Relaxed structures from a DFT study of an ordered monolayer of the alcohol C10H5F17O (R-OH → RO* + H*, R = 1H,1H,2H,2H-perfluorodecyl, H* on a surface anion) on bare α-Al2O3(0001)

They can include metastable forms, forms that only their symmetry keeps from distorting, and reference structures, such as a clean host or a free molecule. Many lattices were held, and may come from another functional. Learned potentials proposed many of the starting structures, and made any amorphous part.

A free molecule (10 C, 17 F, 5 H and 1 O atoms), relaxed in rev-vdW-DF2:
33
pbc="F F F"
O 0.646 0.433 -6.646
C -0.127 -0.167 -5.599
C 0.488 0.336 -4.297
C -0.246 -0.179 -3.081
F -0.303 -1.56 -3.097
F -1.555 0.277 -3.064
C 0.415 0.251 -1.736
F 1.602 -0.426 -1.616
F 0.696 1.591 -1.803
C -0.444 0.004 -0.449
F -1.386 0.991 -0.36
F -1.077 -1.2 -0.552
C 0.397 0.003 0.876
F 1.056 -1.19 0.972
F 1.314 1.013 0.819
C -0.471 0.199 2.17
F -1.622 -0.524 2.047
F -0.789 1.522 2.285
C 0.257 -0.256 3.484
F 1.561 0.145 3.432
F 0.218 -1.619 3.555
C -0.383 0.33 4.789
F 0.002 1.63 4.924
F -1.744 0.276 4.692
C 0.024 -0.422 6.097
F 1.368 -0.558 6.168
F -0.397 0.297 7.163
F -0.547 -1.644 6.155
H 0.299 0.13 -7.504
H -1.187 0.136 -5.662
H -0.074 -1.268 -5.646
H 0.469 1.435 -4.281
H 1.539 0.015 -4.234

A free molecule (10 C, 17 F, 5 H and 1 O atoms), relaxed in rev-vdW-DF2:
33
pbc="F F F"
O -0.375 -0.343 -6.767
C 0.339 0.125 -5.621
C -0.328 -0.357 -4.326
C 0.375 0.16 -3.091
F 0.472 1.537 -3.134
F 1.668 -0.336 -3.021
C -0.345 -0.224 -1.762
F -0.659 -1.557 -1.816
F -1.515 0.489 -1.697
C 0.474 0.024 -0.448
F 1.389 -0.983 -0.314
F 1.139 1.21 -0.548
C -0.415 0.064 0.846
F -1.356 -0.922 0.766
F -1.044 1.275 0.903
C 0.399 -0.138 2.173
F 0.693 -1.465 2.307
F 1.564 0.569 2.09
C -0.375 0.334 3.455
F -0.322 1.696 3.521
F -1.68 -0.052 3.352
C 0.204 -0.252 4.787
F 1.568 -0.197 4.753
F -0.185 -1.553 4.904
C -0.266 0.499 6.077
F 0.304 1.718 6.165
F 0.098 -0.224 7.16
F -1.611 0.639 6.079
H -0.21 -1.297 -6.878
H 1.397 -0.186 -5.65
H 0.307 1.222 -5.678
H -0.329 -1.457 -4.282
H -1.375 -0.017 -4.304

A slab (24 Al, 20 C, 34 F, 10 H and 38 O atoms), relaxed in rev-vdW-DF2 with the first 15 atoms held:
126
Lattice="1.7966 12.4468 0 -4.4914 1.5559 0 0 0 42" pbc="T T F"
Al -4.49 1.556 1
Al -0.897 4.668 1
Al -1.796 9.335 1
O -1.574 0.59 1.137
O -3.192 2.625 1.137
O -0.621 3.009 1.137
O -2.472 5.258 1.137
O 0.401 5.737 1.137
O -1.519 7.677 1.137
O 1.121 8.369 1.137
O -0.498 10.404 1.137
O -2.417 12.344 1.137
Al -3.592 4.149 2.002
Al 0.001 7.261 2.002
Al -0.897 11.929 2.002
Al -1.795 2.08 2.296
Al -2.695 6.744 2.305
Al 0.898 9.849 2.298
O -0.22 1.625 3.3
O -2.198 3.676 3.295
O -3.88 5.601 3.301
O -1.123 6.298 3.305
O -3.091 8.34 3.303
O -0.281 8.714 3.303
O -2.006 10.952 3.306
O 0.507 11.44 3.297
O -1.177 13.379 3.292
Al -4.481 1.558 4.169
Al -0.905 4.679 4.184
Al -1.793 9.32 4.196
Al -3.602 4.175 4.642
Al -0.894 11.906 4.612
Al -0.002 7.261 4.655
O -3.373 2.532 5.496
O -0.664 3.234 5.499
O -2.303 5.141 5.544
O 0.226 5.625 5.483
O -1.506 7.912 5.541
O -3.189 9.849 5.509
O -0.67 10.291 5.533
O -2.396 12.571 5.496
O 0.404 12.914 5.474
Al -1.801 2.038 6.382
Al 0.943 9.885 6.435
Al -2.699 6.752 6.571
Al -0.006 0.039 6.775
Al -0.882 4.729 6.759
Al -1.847 9.33 6.798
O -0.437 1.595 7.591
O -2.976 1.182 7.673
O 0.583 4.244 7.665
O -1.291 6.209 7.668
O -2.954 8.248 7.669
O -2.173 10.885 7.69
O 0.657 11.338 7.66
O -2.098 3.616 7.818
O -0.256 8.863 7.783
Al -0.896 11.978 8.057
Al -3.753 4.221 8.337
Al 0.015 7.083 8.409
H -1.686 3.129 8.564
H -0.094 9.398 8.59
H -4.468 1.635 9.45
O -4.057 4.116 10.044
O -0.015 7.281 10.125
F -0.68 11.943 10.097
H -1.567 1.962 10.239
H -1.828 6.267 10.394
C -0.205 0.287 10.505
F 0.935 10.461 10.562
C -0.555 1.777 10.666
C 0.565 11.724 10.9
C -1.04 6.793 10.971
H -3.793 1.626 11.093
H 0.094 5.007 11.49
H -1.53 7.637 11.489
H -0.608 2.045 11.732
C -0.432 5.828 12.006
F -2.351 4.442 12.118
F -1.596 10.155 12.244
C 0.121 11.775 12.407
H 0.296 6.365 12.634
F -0.767 12.805 12.555
C -1.511 5.233 12.88
F 0.419 9.461 12.87
C -0.497 10.46 12.998
F 1.245 12.083 13.117
F -2.284 6.244 13.433
F -0.252 3.343 13.526
C -1.002 4.358 14.063
F -2.896 2.915 14.211
F -2.545 8.86 14.488
C -0.892 10.568 14.521
F -1.867 11.513 14.649
F -0.205 5.15 14.838
C -2.089 3.705 14.986
F -0.472 8.26 14.989
C -1.414 9.227 15.158
F 0.209 10.983 15.209
F -2.819 4.71 15.547
F -0.843 1.771 15.592
C -1.533 2.81 16.152
F -3.452 1.408 16.347
C -1.75 9.337 16.693
F -3.208 7.453 16.765
F -2.808 10.187 16.831
F -0.698 3.572 16.914
C -2.627 2.193 17.1
F -1.079 7.104 17.259
C -2.117 7.979 17.383
F -0.679 9.861 17.357
F -3.336 3.217 17.657
F 0.426 12.718 17.738
C -2.069 1.313 18.278
F -2.194 12.357 18.495
C -2.443 8.083 18.913
F -1.243 2.083 19.043
F 1.028 7.378 19.144
C -1.359 13.151 19.225
F -2.798 6.85 19.345
F -1.371 8.498 19.619
F -3.866 1.72 19.796
F -0.136 11.205 19.957
C -0.827 12.272 20.408
F -1.9 11.823 21.103
F -0.047 12.991 21.243

A slab (24 Al, 20 C, 34 F, 10 H and 38 O atoms), relaxed in rev-vdW-DF2 with the first 15 atoms held:
126
Lattice="1.7966 12.4468 0 -4.4914 1.5559 0 0 0 42" pbc="T T F"
Al -4.49 1.556 1
Al -0.897 4.668 1
Al -1.796 9.335 1
O -1.574 0.59 1.137
O -3.192 2.625 1.137
O -0.621 3.009 1.137
O -2.472 5.258 1.137
O 0.401 5.737 1.137
O -1.519 7.677 1.137
O 1.121 8.369 1.137
O -0.498 10.404 1.137
O -2.417 12.344 1.137
Al -3.592 4.149 2.002
Al 0.001 7.261 2.002
Al -0.897 11.929 2.002
Al -1.79 2.086 2.303
Al -2.699 6.737 2.308
Al 0.898 9.847 2.296
O -0.232 1.608 3.308
O -2.204 3.669 3.297
O -3.892 5.598 3.291
O -1.12 6.301 3.303
O -3.096 8.339 3.295
O -0.285 8.73 3.304
O -1.996 10.95 3.299
O 0.533 11.445 3.322
O -1.171 13.369 3.3
Al -4.452 1.575 4.219
Al -0.911 4.669 4.211
Al -1.812 9.313 4.19
Al -0.87 11.918 4.54
Al -3.605 4.173 4.655
Al -0.017 7.241 4.652
O -3.403 2.517 5.501
O -0.648 3.223 5.507
O -2.304 5.178 5.503
O 0.214 5.621 5.496
O -1.505 7.931 5.531
O -3.203 9.835 5.482
O -2.33 12.517 5.547
O -0.663 10.344 5.567
O 0.349 12.875 5.589
Al 0.94 9.844 6.456
Al -1.803 2.15 6.566
Al -2.721 6.737 6.561
Al -0.918 4.708 6.817
Al -1.877 9.292 6.799
Al 0.004 0.051 6.869
Al -0.9 11.944 7.284
O -2.193 10.847 7.64
O -2.965 1.151 7.687
O -0.404 1.57 7.686
O -2.071 3.61 7.677
O 0.587 4.268 7.718
O -1.298 6.242 7.671
O -2.981 8.229 7.655
O 0.661 11.291 7.656
O -0.293 8.876 7.793
Al -3.622 4.192 8.173
Al 0.006 7.125 8.39
H -0.126 9.496 8.541
H -2.816 2.101 9.664
O -3.656 3.961 10.046
O 0.125 7.37 10.105
H -2.789 7.569 10.39
H 1.247 12.369 10.446
C -3.2 2.646 10.54
H -3.447 4.667 10.697
C -3.484 8.226 10.953
C -4.366 1.91 11.202
H -2.385 2.841 11.247
H -0.549 5.216 11.302
F -1.37 12.299 11.339
H -2.863 8.936 11.531
H -0.446 1.046 11.841
C 0.123 5.849 11.905
C -2.02 13.256 12.095
F -2.938 5.503 12.198
F 0.572 10.282 12.154
H -0.508 6.548 12.474
F -2.878 1.365 12.947
C -3.646 6.526 12.885
C 1.398 10.988 12.983
F -0.942 3.453 13.078
F -1.861 10.581 13.505
F -2.706 7.216 13.6
F 0.688 11.983 13.601
C -0.132 4.246 13.864
C -2.561 11.588 14.109
F 0.029 8.593 14.252
F -3.334 3.891 14.399
F -0.885 5.223 14.444
F -1.738 12.311 14.92
C 0.46 3.347 15
C 0.829 9.383 15.03
F -1.434 1.926 15.203
F 0.094 10.39 15.582
F -2.386 9.039 15.677
F -3.194 5.672 15.75
C -0.608 2.701 15.958
C -3.104 10.066 16.216
F -0.531 7.103 16.427
F -3.8 2.354 16.542
F -1.316 3.715 16.534
F -2.294 10.85 16.984
C -0.022 1.812 17.114
C 0.297 7.894 17.168
F -0.125 12.83 17.298
F -0.411 8.917 17.728
F -2.926 7.538 17.821
F -3.695 4.146 17.879
C -1.1 1.163 18.057
C 0.86 7.026 18.344
F -1.816 2.169 18.641
F -1.059 5.593 18.647
F -2.52 13.241 18.653
F -2.814 9.353 19.117
C -0.528 0.269 19.207
C -0.202 6.398 19.31
F -0.641 11.27 19.477
F -4.198 2.578 19.992
F -0.897 7.355 19.96
F 0.462 5.654 20.224
C 0.211 12.063 20.159
F -0.49 13.001 20.83
F 0.878 11.301 21.057

A slab (24 Al, 20 C, 34 F, 10 H and 38 O atoms), relaxed in rev-vdW-DF2 with the first 15 atoms held:
126
Lattice="1.7966 12.4468 0 -4.4914 1.5559 0 0 0 42" pbc="T T F"
Al -4.49 1.556 1
Al -0.897 4.668 1
Al -1.796 9.335 1
O -1.574 0.59 1.137
O -3.192 2.625 1.137
O -0.621 3.009 1.137
O -2.472 5.258 1.137
O 0.401 5.737 1.137
O -1.519 7.677 1.137
O 1.121 8.369 1.137
O -0.498 10.404 1.137
O -2.417 12.344 1.137
Al -3.592 4.149 2.002
Al 0.001 7.261 2.002
Al -0.897 11.929 2.002
Al -1.795 2.078 2.297
Al -2.695 6.744 2.302
Al 0.898 9.85 2.299
O -0.22 1.622 3.3
O -2.198 3.675 3.294
O -3.878 5.601 3.296
O -1.122 6.297 3.304
O -3.091 8.339 3.301
O -0.283 8.714 3.302
O -2.007 10.953 3.307
O 0.506 11.44 3.301
O -1.178 13.377 3.296
Al -4.483 1.558 4.179
Al -0.902 4.675 4.177
Al -1.795 9.321 4.193
Al -3.597 4.172 4.639
Al -0.897 11.908 4.617
Al -0.003 7.259 4.652
O -3.373 2.527 5.498
O -0.657 3.235 5.484
O -2.298 5.143 5.54
O 0.231 5.624 5.481
O -1.506 7.907 5.541
O -3.194 9.846 5.503
O -0.675 10.289 5.535
O -2.401 12.57 5.509
O 0.404 12.911 5.485
Al -1.798 2.043 6.376
Al 0.932 9.882 6.436
Al -2.692 6.747 6.571
Al -0.868 4.73 6.745
Al -0.01 0.033 6.801
Al -1.856 9.325 6.792
O -0.417 1.617 7.58
O -2.971 1.175 7.687
O 0.585 4.24 7.669
O -1.286 6.2 7.678
O -2.958 8.24 7.664
O -2.199 10.873 7.678
O 0.637 11.339 7.687
O -2.074 3.599 7.753
O -0.27 8.858 7.784
Al -0.933 11.961 8.077
Al -3.7 4.213 8.316
Al 0.018 7.082 8.415
H -1.68 3.15 8.53
H -0.099 9.4 8.584
H -1.319 1.125 9.395
O -3.682 3.997 10.028
O 0.064 7.305 10.13
F -1.01 11.798 10.102
H 1.628 12.408 10.053
C -0.875 0.755 10.333
H -1.745 6.363 10.588
C -0.13 1.958 10.955
C -0.9 6.888 11.076
C -0.203 12.611 11.1
H -0.872 2.736 11.217
F -2.874 1.084 11.555
H 0.272 5.124 11.587
H -1.318 7.769 11.595
F 0.877 10.595 11.649
H -4.103 3.22 11.877
C -0.244 5.947 12.11
C 0.199 11.626 12.238
F -2.188 4.617 12.261
F -1.736 10.27 12.411
H 0.501 6.492 12.711
C -1.298 5.357 13.019
F 1.051 12.365 13.017
C -0.907 11.038 13.176
F -0.036 3.435 13.571
F -2.022 6.371 13.626
F -1.598 12.088 13.706
F 0.325 9.119 13.828
F -2.668 2.956 14.225
C -0.785 4.422 14.157
C -0.35 10.176 14.371
F -2.295 8.839 14.65
C -1.875 3.719 15.042
F 0.014 5.17 14.972
F 0.503 10.956 15.092
C -1.434 9.617 15.362
F -0.623 1.765 15.575
F -2.619 4.694 15.637
F -2.102 10.682 15.894
F -0.159 7.72 16.036
C -1.328 2.772 16.173
F -3.247 1.357 16.268
C -0.855 8.771 16.557
F -2.77 7.381 16.844
F -0.51 3.501 16.983
C -2.435 2.104 17.072
F -0.019 9.57 17.279
C -1.923 8.188 17.539
F 0.606 12.596 17.634
F -3.153 3.099 17.667
F -2.617 9.225 18.095
C -1.895 1.166 18.213
F -0.734 6.231 18.287
F -2.019 12.197 18.33
C -1.375 7.332 18.731
F -1.08 1.895 19.028
C -1.204 12.961 19.111
F -2.436 6.938 19.475
F -0.545 8.049 19.516
F -3.726 1.505 19.708
F -0.004 10.983 19.791
C -0.697 12.036 20.269
F -1.784 11.568 20.928
F 0.072 12.718 21.144

A slab (16 Al, 10 C, 17 F, 5 H and 25 O atoms), relaxed in rev-vdW-DF2 with the first 10 atoms held:
73
Lattice="2.6948 7.7793 0 -4.4914 1.5559 0 0 0 42" pbc="T T F"
Al -4.49 1.556 1
Al -0.897 4.668 1
O -1.574 0.59 1.137
O -3.192 2.625 1.137
O -0.621 3.009 1.137
O -2.472 5.258 1.137
O 0.401 5.737 1.137
O -1.519 7.677 1.137
Al -3.592 4.149 2.002
Al 0.001 7.261 2.002
Al -1.795 2.074 2.3
Al -2.694 6.742 2.302
O -0.216 1.615 3.294
O -2.196 3.663 3.297
O 0.614 4.047 3.29
O -1.11 6.294 3.294
O 1.402 6.783 3.306
O -0.278 8.714 3.316
Al -0.897 4.671 4.184
Al 2.692 7.779 4.191
Al -3.584 4.159 4.626
Al 0.003 7.25 4.64
O -1.382 0.49 5.543
O -3.419 2.52 5.523
O -0.619 3.194 5.473
O -2.266 5.147 5.474
O 0.237 5.627 5.508
O -1.517 7.878 5.528
Al -1.837 2.107 6.396
Al -2.688 6.7 6.512
Al -0.869 4.627 6.776
Al -1.77 9.286 6.808
O -2.011 3.507 7.593
O 0.65 4.199 7.633
O -2.901 1.101 7.681
O -1.29 6.148 7.684
O 1.593 6.678 7.744
O -0.307 1.541 7.834
Al -0.013 7.208 8.079
Al -3.412 4.22 8.332
H -1 1.488 8.529
H -2.516 6.72 9.778
H -1.175 4.524 9.868
O -3.244 4.202 10.065
F -0.098 7.322 10.119
C -2.028 4.731 10.548
C -2.21 6.251 10.729
C -0.998 6.952 11.248
F 2.539 7.555 11.167
H -1.778 4.276 11.517
H 1.469 4.84 11.454
F -1.965 1.679 11.775
F -0.223 6.161 12.034
C -1.309 8.27 12.028
C -2.839 1.26 12.733
F -3.783 3.426 12.72
F -2.17 7.871 13.017
C -3.288 2.506 13.587
F 0.475 8.164 13.579
F -1.071 3.404 13.676
F -2.799 5.436 14.142
F -4.262 2.12 14.46
C -2.159 3.164 14.462
C -2.555 4.528 15.134
F -0.339 5.376 15.347
F -1.833 2.279 15.446
F 0.806 2.781 15.872
F -2.1 7.463 15.858
C -1.469 5.144 16.079
C -1.837 6.502 16.767
F -1.199 4.264 17.084
F -0.772 6.892 17.507
F 1.592 4.804 17.588

A slab (16 Al, 10 C, 17 F, 5 H and 25 O atoms), relaxed in rev-vdW-DF2 with the first 10 atoms held:
73
Lattice="2.6948 7.7793 0 -4.4914 1.5559 0 0 0 42" pbc="T T F"
Al -4.49 1.556 1
Al -0.897 4.668 1
O -1.574 0.59 1.137
O -3.192 2.625 1.137
O -0.621 3.009 1.137
O -2.472 5.258 1.137
O 0.401 5.737 1.137
O -1.519 7.677 1.137
Al -3.592 4.149 2.002
Al 0.001 7.261 2.002
Al -1.795 2.075 2.301
Al 1.797 5.187 2.302
O -0.216 1.624 3.301
O -2.192 3.677 3.299
O 0.619 4.047 3.309
O -1.117 6.286 3.305
O 1.401 6.776 3.291
O -0.283 8.711 3.294
Al -0.9 4.668 4.192
Al -1.793 9.327 4.18
Al 0.903 2.614 4.644
Al -0.005 7.247 4.626
O -3.363 2.533 5.495
O -0.644 3.24 5.5
O 0.238 5.634 5.511
O -1.507 7.895 5.516
O 1.312 8.253 5.47
O -2.283 5.143 5.56
Al -1.788 2.033 6.367
Al -2.679 6.756 6.559
Al 0.012 0.04 6.791
Al -0.853 4.717 6.783
O -0.417 1.62 7.595
O -2.946 1.192 7.666
O 0.62 4.238 7.689
O -1.262 6.226 7.703
O 1.588 6.717 7.693
O -2.059 3.616 7.797
Al 0.02 7.311 8.065
Al 0.793 2.643 8.341
H -1.699 3.012 8.484
H -1.823 9.155 9.844
F 0.12 7.516 10.047
H -1.389 2.025 10.074
O 0.695 2.336 10.061
C -0.464 1.805 10.651
C -0.345 0.27 10.798
F -2.588 6.82 10.766
C 1.058 7.425 11.201
F -0.248 5.428 11.271
H -4.083 1.583 11.563
H -0.619 2.249 11.646
C 0.999 5.897 11.563
F 0.417 8.144 12.162
F -2.731 4.827 12.526
C 1.307 5.539 13.074
F -0.289 3.798 13.217
F -1.878 7.41 13.321
C 1.047 4.024 13.402
F 0.527 6.284 13.906
F -2.696 2.831 14.197
F -0.266 1.77 14.819
C -3.119 5.097 14.862
C -3.438 3.561 15.081
F -1.799 5.306 15.122
F 0.638 4.272 15.747
F -0.285 8.494 15.812
C -3.142 3.021 16.522
C -3.537 1.518 16.744
F 2.308 7.584 16.707
F -1.81 3.14 16.777
F 0.663 2.198 17.445
F -3.093 1.14 17.963

A slab (16 Al, 10 C, 17 F, 5 H and 25 O atoms), relaxed in rev-vdW-DF2 with the first 10 atoms held:
73
Lattice="2.6948 7.7793 0 -4.4914 1.5559 0 0 0 42" pbc="T T F"
Al -4.49 1.556 1
Al -0.897 4.668 1
O -1.574 0.59 1.137
O -3.192 2.625 1.137
O -0.621 3.009 1.137
O -2.472 5.258 1.137
O 0.401 5.737 1.137
O -1.519 7.677 1.137
Al -3.592 4.149 2.002
Al 0.001 7.261 2.002
Al -1.795 2.073 2.301
Al 1.797 5.189 2.3
O -0.216 1.62 3.303
O -2.195 3.671 3.296
O 0.619 4.046 3.299
O -1.118 6.29 3.301
O 1.402 6.781 3.296
O -0.282 8.712 3.304
Al -0.898 4.666 4.174
Al -1.795 9.329 4.2
Al 0.902 2.604 4.637
Al -0.006 7.257 4.628
O -3.373 2.53 5.511
O -0.639 3.229 5.486
O -2.282 5.143 5.535
O 0.237 5.637 5.493
O -1.513 7.896 5.528
O 1.312 8.253 5.498
Al -1.791 2.035 6.386
Al -2.686 6.759 6.533
Al -0.854 4.715 6.741
Al 0.004 0.038 6.838
O 0.614 4.245 7.649
O -2.946 1.173 7.686
O -0.403 1.619 7.667
O -2.045 3.569 7.697
O -1.28 6.207 7.684
O 1.562 6.708 7.724
Al -0.013 7.297 8.107
Al 0.843 2.659 8.305
H -1.686 3.015 8.429
H -2.625 6.793 9.674
H -1.258 4.655 9.86
O -3.309 4.209 10.012
F -0.167 7.299 10.158
C -2.144 4.824 10.507
C -2.371 6.343 10.648
F 2.673 7.73 10.877
C -1.18 7.041 11.225
H 1.275 4.94 11.335
H -1.9 4.399 11.492
C -1.469 8.434 11.88
F -1.983 1.568 11.97
F -0.517 6.26 12.115
F 0.625 1.976 12.576
F 1.947 6.67 12.704
C -3.054 1.307 12.774
C -3.484 2.632 13.515
F -1.246 3.461 13.667
F -0.009 8.192 13.745
F -2.982 5.554 14.011
F -0.047 0.791 14.335
C -2.371 3.28 14.42
C -2.749 4.677 15.035
F -0.528 5.523 15.213
F -2.107 2.421 15.444
F -2.3 7.623 15.656
F 0.611 2.969 15.781
C -1.656 5.317 15.955
C -2.019 6.699 16.598
F -1.385 4.468 16.987
F -0.945 7.121 17.305
F 1.423 5.029 17.439

A slab (40 Al, 20 C, 34 F, 10 H and 62 O atoms), relaxed in rev-vdW-DF2 with the first 25 atoms held:
166
Lattice="-9.881 7.7793 0 -2.6948 -7.7793 0 0 0 42" pbc="T T F"
Al -2.694 -7.779 1
Al -3.592 -3.111 1
Al -8.084 -1.556 1
Al -4.49 1.556 1
Al -8.982 3.112 1
O -5.887 -5.154 1.137
O -3.316 -4.77 1.137
O -7.807 -3.214 1.137
O -5.167 -2.522 1.137
O -2.294 -2.043 1.137
O -9.658 -0.966 1.137
O -6.786 -0.487 1.137
O -4.214 -0.102 1.137
O -1.574 0.59 1.137
O -11.277 1.069 1.137
O -8.705 1.453 1.137
O -6.065 2.146 1.137
O -10.557 3.702 1.137
O -7.684 4.181 1.137
O -9.604 6.121 1.137
Al -1.796 -5.186 2.002
Al -6.287 -3.63 2.002
Al -2.694 -0.518 2.002
Al -7.185 1.038 2.002
Al -8.084 5.705 2.002
Al -4.484 -5.714 2.299
Al -5.387 -1.034 2.296
Al -9.884 0.524 2.307
Al -6.298 3.633 2.302
Al -10.771 5.188 2.307
O -2.913 -6.151 3.293
O -4.879 -4.097 3.304
O -2.069 -3.738 3.292
O -6.577 -2.183 3.309
O -3.835 -1.504 3.325
O -1.307 -0.992 3.288
O -11.052 -0.624 3.302
O -8.306 0.07 3.299
O -5.799 0.547 3.281
O -2.995 0.954 3.311
O -10.273 2.12 3.298
O -7.469 2.492 3.299
O -4.698 3.167 3.303
O -9.187 4.734 3.299
O -6.657 5.222 3.318
Al -3.542 -3.131 4.193
Al -8.09 -1.523 4.207
Al -12.571 0.001 4.195
Al -4.534 1.52 4.196
Al -8.986 3.118 4.213
Al -6.282 -3.632 4.497
Al -7.211 1.042 4.639
Al -2.699 -0.516 4.655
Al -11.657 2.597 4.655
Al -8.093 5.714 4.662
O -3.329 -4.539 5.521
O -2.494 -2.159 5.484
O -9.447 -1.103 5.543
O -6.967 -0.585 5.501
O -4.224 0.145 5.498
O -1.382 0.498 5.467
O -11.454 0.973 5.498
O -8.711 1.675 5.516
O -5.875 2.031 5.475
O -10.368 3.62 5.521
O -7.842 4.083 5.514
O -9.623 6.341 5.486
O -6.048 -5.127 5.608
O -7.742 -3.057 5.597
O -5.108 -2.701 5.66
Al -4.445 -5.778 6.476
Al -9.898 0.55 6.549
Al -6.329 3.549 6.462
Al -5.388 -0.974 6.604
Al -10.747 5.222 6.575
Al -3.508 -3.034 6.815
Al -8.09 -1.452 6.824
Al -4.478 1.551 6.849
Al -8.988 3.152 6.834
Al -9.879 7.778 6.799
Al -6.346 -3.566 7.045
O -3.955 -1.521 7.628
O -11.047 -0.423 7.624
O -2.93 1.142 7.64
O -4.901 3.14 7.647
O -3.072 -6.206 7.675
O -4.755 -4.172 7.714
O -2.065 -3.535 7.721
O -6.599 -1.962 7.683
O -1.154 -1.062 7.672
O -8.483 0.028 7.718
O -5.639 0.498 7.71
O -10.096 2.029 7.707
O -7.452 2.712 7.691
O -9.343 4.686 7.687
O -6.556 5.16 7.804
Al -11.646 2.603 8.128
Al -7.197 1.077 8.152
Al -2.692 -0.49 8.316
Al -8.222 5.806 8.396
H -6.053 4.735 8.537
H -4.686 -4.502 8.629
H -2.699 -7.603 9.699
H -4.591 1.572 9.729
H -4.92 -1.005 9.929
H -10.028 0.216 9.956
F -1.843 -5.211 10.1
O -2.901 -0.46 10.061
F -7.119 1.018 10.078
O -8.081 6.042 10.119
F -4.421 -5.426 10.575
C -10.668 -0.414 10.605
C -4.213 -0.435 10.567
C -12.086 0.203 10.684
C -4.699 1.034 10.684
F -6.053 3.529 10.85
F -8.637 3.157 11.098
C -2.235 -6.172 11.19
C -6.097 1.188 11.185
H -4.06 1.553 11.417
H -10.015 7.367 11.352
H -4.225 -0.883 11.573
H -10.218 -0.433 11.612
C -3.633 -5.653 11.68
C -6.429 2.591 11.771
F -5.756 -3.465 11.914
F -3.081 -3.344 11.862
F -6.463 0.227 12.056
F -11.19 1.856 12.144
C -7.908 2.88 12.211
F -1.485 1.113 12.409
F -10.056 4.919 12.395
C -3.652 -4.36 12.571
F -8.429 1.762 12.805
F -7.205 5.083 12.833
F -5.624 2.713 12.874
C -5.099 -3.921 13.022
C -7.988 4.055 13.261
F -7.245 -1.958 13.393
F -5.758 -5.013 13.515
C -9.431 4.588 13.558
F -2.918 -4.596 13.695
F -4.387 -1.76 13.753
F -1.746 -1.222 13.807
F -8.905 6.901 13.821
C -5.138 -2.828 14.153
F -10.114 3.569 14.162
F -7.489 3.581 14.445
C -6.579 -2.318 14.526
C -9.466 5.851 14.497
C -1.024 -1.495 14.931
F -6.053 -0.003 14.86
F -8.829 -0.391 14.959
F -7.251 -3.344 15.125
F -3.201 -6.939 15.273
F -4.587 -3.36 15.282
C -6.588 -1.085 15.498
F -1.626 -2.509 15.617
F -8.732 5.609 15.621
C -1.094 -0.23 15.85
C -8.009 -0.66 16
F -2.399 0.06 16.064
F -5.832 -1.367 16.598
F -7.878 0.459 16.747
F -8.567 -1.625 16.761
F -0.502 -0.466 17.04
